Relaxed point defects in RuPt4 (P4/nmm)

Each is one defect in a periodic cell, named by the atoms that it adds and removes. Nearby atoms may have rearranged, and its site needn't be the most stable one. Unless it was free, the lattice is the bulk crystal's, which may come from another functional.

One interstitial C atom (CPt80Ru20), relaxed in r2SCAN with the lattice free:
101
Lattice="-8.2468 -2.7489 0 -10.9957 5.4978 0 27.4892 -13.7446 -19.8556" pbc="T T T"
Ru 17.226 -13.055 -18.964
Ru 19.926 -13.063 -18.98
Ru 22.685 -13.104 -18.964
Ru 25.432 -13.064 -18.98
Ru 8.935 -10.311 -19.001
Ru 11.681 -10.306 -18.98
Ru 14.428 -10.266 -18.964
Ru 17.186 -10.308 -18.98
Ru 19.886 -10.316 -18.964
Ru 14.433 -13.06 -18.834
Pt 10.305 -11.681 -17.019
Pt 13.046 -11.681 -17.013
Pt 15.812 -11.673 -17.013
Pt 18.556 -11.685 -17.01
Pt 21.301 -11.697 -17.013
Pt 4.824 -8.941 -17.013
Pt 7.565 -8.941 -17.019
Pt 10.305 -8.941 -17.019
Pt 13.058 -8.936 -17.01
Pt 15.812 -8.932 -17.019
Pt 8.935 -10.311 -14.968
Pt 11.684 -10.315 -14.965
Pt 14.431 -10.306 -14.96
Pt 17.178 -10.311 -14.965
Pt 19.926 -10.313 -14.96
Pt 3.437 -7.562 -14.966
Pt 6.191 -7.56 -14.96
Pt 8.939 -7.562 -14.965
Pt 11.686 -7.567 -14.96
Pt 14.433 -7.558 -14.965
Pt 4.811 -8.936 -12.943
Pt 7.561 -8.937 -12.942
Pt 10.308 -8.937 -12.942
Pt 13.058 -8.936 -12.94
Pt 15.808 -8.936 -12.942
Pt -0.687 -6.186 -12.942
Pt 2.063 -6.187 -12.943
Pt 4.812 -6.188 -12.943
Pt 7.561 -6.187 -12.94
Pt 10.309 -6.187 -12.943
Pt 3.437 -7.562 -10.941
Pt 6.185 -7.565 -10.942
Pt 8.934 -7.561 -10.937
Pt 11.681 -7.561 -10.942
Pt 14.432 -7.563 -10.937
Pt -2.061 -4.813 -10.938
Pt 0.689 -4.812 -10.937
Pt 3.44 -4.814 -10.942
Pt 6.187 -4.814 -10.937
Pt 8.936 -4.81 -10.942
Pt -0.683 -6.187 -8.938
Pt 2.068 -6.185 -8.938
Pt 4.813 -6.193 -8.938
Pt 7.561 -6.187 -8.943
Pt 10.308 -6.182 -8.938
Pt -6.189 -3.44 -8.938
Pt -3.439 -3.439 -8.938
Pt -0.687 -3.435 -8.938
Pt 2.063 -3.438 -8.943
Pt 4.812 -3.442 -8.938
Pt -2.061 -4.813 -6.943
Pt 0.696 -4.809 -6.94
Pt 3.441 -4.818 -6.934
Pt 6.19 -4.821 -6.94
Pt 8.94 -4.809 -6.934
Pt -7.559 -2.064 -6.928
Pt -4.814 -2.068 -6.934
Pt -2.065 -2.056 -6.94
Pt 0.684 -2.059 -6.934
Pt 3.429 -2.068 -6.94
Pt 4.806 -3.451 -4.932
Pt -6.197 -3.443 -4.902
Pt -3.447 -3.433 -4.932
Pt -0.681 -3.426 -4.932
Pt 2.063 -3.438 -4.912
Pt -11.67 -0.695 -4.932
Pt -8.92 -0.685 -4.902
Pt -6.18 -0.703 -4.902
Pt -3.435 -0.69 -4.912
Pt -0.691 -0.676 -4.902
Pt -13.056 0.685 -2.966
Pt 3.406 -2.067 -2.87
Pt -2.064 -2.033 -2.87
Pt -10.276 0.688 -2.87
Pt -4.806 0.654 -2.87
Pt -7.559 -2.064 -2.83
Pt -4.817 -2.075 -2.843
Pt 0.677 -2.057 -2.843
Pt -7.548 0.678 -2.843
Pt -2.053 0.696 -2.843
Ru -11.596 -0.766 -0.907
Ru -8.94 -0.68 -0.862
Ru -6.175 -0.683 -0.862
Ru -3.435 -0.69 -0.857
Ru -0.696 -0.696 -0.862
C -13.056 0.685 -0.914
Ru -17.173 2.05 -0.862
Ru -6.26 1.973 -0.907
Ru -14.517 2.136 -0.907
Ru -11.606 2.146 -0.907
Ru -8.933 2.059 -0.857
